Relaxed structures: AlAs0.3125Sb0.6875/AlAs0.6875Sb0.3125 on AlAs0.3125Sb0.6875(001)

Each layer is strained to the substrate's lattice, and an alloy is one quasirandom cell.

Bulk AlAs0.6875Sb0.3125, strained in its (001) plane (16 Al, 11 As and 5 Sb atoms), relaxed in r2SCAN+rVV10:
32
Lattice="8.498 0 0 0 8.498 0 0 0 11.2512" pbc="T T T"
Al 0.122 0.103 0.735
Al 4.117 0.003 0.826
Al 0.01 4.151 0.792
Al 4.247 4.238 0.878
As 2.097 0.017 2.223
Sb 6.39 0.012 2.192
As 2.108 4.231 2.2
As 6.394 4.228 2.198
Al 2.106 6.377 3.534
Al 2.122 2.12 3.557
Al 6.373 2.218 3.65
Al 6.389 6.272 3.625
As 0.031 2.126 4.921
As 4.215 2.127 4.922
As 0.031 6.371 4.921
As 4.216 6.37 4.922
Al 0.11 4.248 6.219
Al 4.133 4.233 6.243
Al 0.01 0.001 6.265
Al 4.24 0.018 6.287
As 2.108 0.018 7.637
As 6.392 0.028 7.627
As 2.105 4.228 7.65
Sb 6.386 4.235 7.657
Al 2.115 6.364 8.939
Al 2.033 2.131 9.029
Al 6.378 6.493 9.047
Al 6.483 2.02 9.134
As 0.045 2.126 10.547
Sb 4.223 2.124 10.539
Sb 4.211 6.369 10.547
Sb 0.035 6.374 10.555

A superlattice of the two layers (48 Al, 27 As and 21 Sb atoms), relaxed in r2SCAN:
96
Lattice="8.498 0 0 0 8.498 0 0 0 34.8875" pbc="T T T"
Al 0.03 4.272 0.7
Al 4.218 4.256 0.724
Al 0.087 8.466 0.769
Al 4.154 8.485 0.791
As 2.104 8.464 2.25
Sb 2.108 4.266 2.297
Sb 6.39 4.275 2.252
Sb 6.386 8.472 2.287
Al 2.029 2.009 3.694
Al 6.49 2.143 3.807
Al 2.115 6.47 3.786
Al 6.378 6.355 3.896
As 0.048 2.125 5.21
Sb 4.222 2.124 5.203
As 0.036 6.373 5.213
As 4.211 6.366 5.206
Al 0.108 4.257 6.617
Al 4.244 8.39 6.63
Al 0.013 8.494 6.553
Al 4.134 4.347 6.691
As 2.104 4.27 8.137
Sb 6.395 8.482 8.149
Sb 6.386 4.265 8.155
Sb 2.108 8.488 8.165
Al 2.123 2.241 9.612
Al 2.11 6.266 9.632
Al 6.37 2.108 9.729
Al 6.387 6.39 9.753
Sb 0.038 2.117 11.269
Sb 4.207 2.118 11.272
Sb 0.041 6.382 11.27
Sb 4.208 6.38 11.276
Al 4.258 4.247 12.842
Al 8.487 4.263 12.814
Al 4.112 0.001 12.912
Al 0.131 8.482 12.889
Sb 2.106 4.262 14.371
Sb 6.391 4.269 14.42
As 2.103 8.476 14.419
Sb 6.388 8.481 14.362
Al 2.027 2.046 15.828
Al 6.494 2.108 15.939
Al 2.115 6.438 15.907
Al 6.378 6.395 16.015
As 0.048 2.125 17.349
Sb 4.223 2.125 17.328
As 0.035 6.378 17.33
As 4.211 6.372 17.324
Al 0.033 4.266 18.734
Al 0.095 8.488 18.681
Al 4.223 4.351 18.803
Al 4.143 8.393 18.752
As 6.389 4.28 20.126
As 2.103 8.475 20.145
As 2.112 4.277 20.16
Sb 6.385 8.478 20.162
Al 2.124 2.116 21.476
Al 2.108 6.387 21.533
Al 6.372 2.234 21.568
Al 6.388 6.272 21.628
As 0.031 2.13 22.867
As 4.215 2.131 22.872
As 0.033 6.373 22.926
As 4.216 6.372 22.928
Al 0.109 4.239 24.212
Al 4.133 4.225 24.237
Al 0.01 0.014 24.258
Al 4.239 0.031 24.281
As 2.107 0.025 25.647
As 6.393 0.035 25.639
As 2.104 4.222 25.656
Sb 6.386 4.229 25.668
Al 2.116 6.361 26.96
Al 2.034 2.134 27.058
Al 6.378 6.495 27.067
Al 6.483 2.019 27.163
As 0.045 2.125 28.588
Sb 4.223 2.123 28.581
Sb 0.035 6.373 28.593
Sb 4.211 6.368 28.587
Al 0.131 0.104 30.041
Al 4.105 0.005 30.131
Al 0.004 4.148 30.1
Al 4.254 4.234 30.187
Sb 6.387 0.017 31.49
As 2.109 4.222 31.508
As 6.394 4.217 31.542
As 2.096 0.023 31.559
Al 2.121 2.137 32.912
Al 6.388 6.295 32.944
Al 2.107 6.356 32.858
Al 6.373 2.189 33.002
As 0.032 6.372 34.249
As 0.031 2.119 34.305
As 4.214 2.119 34.304
As 4.215 6.371 34.252
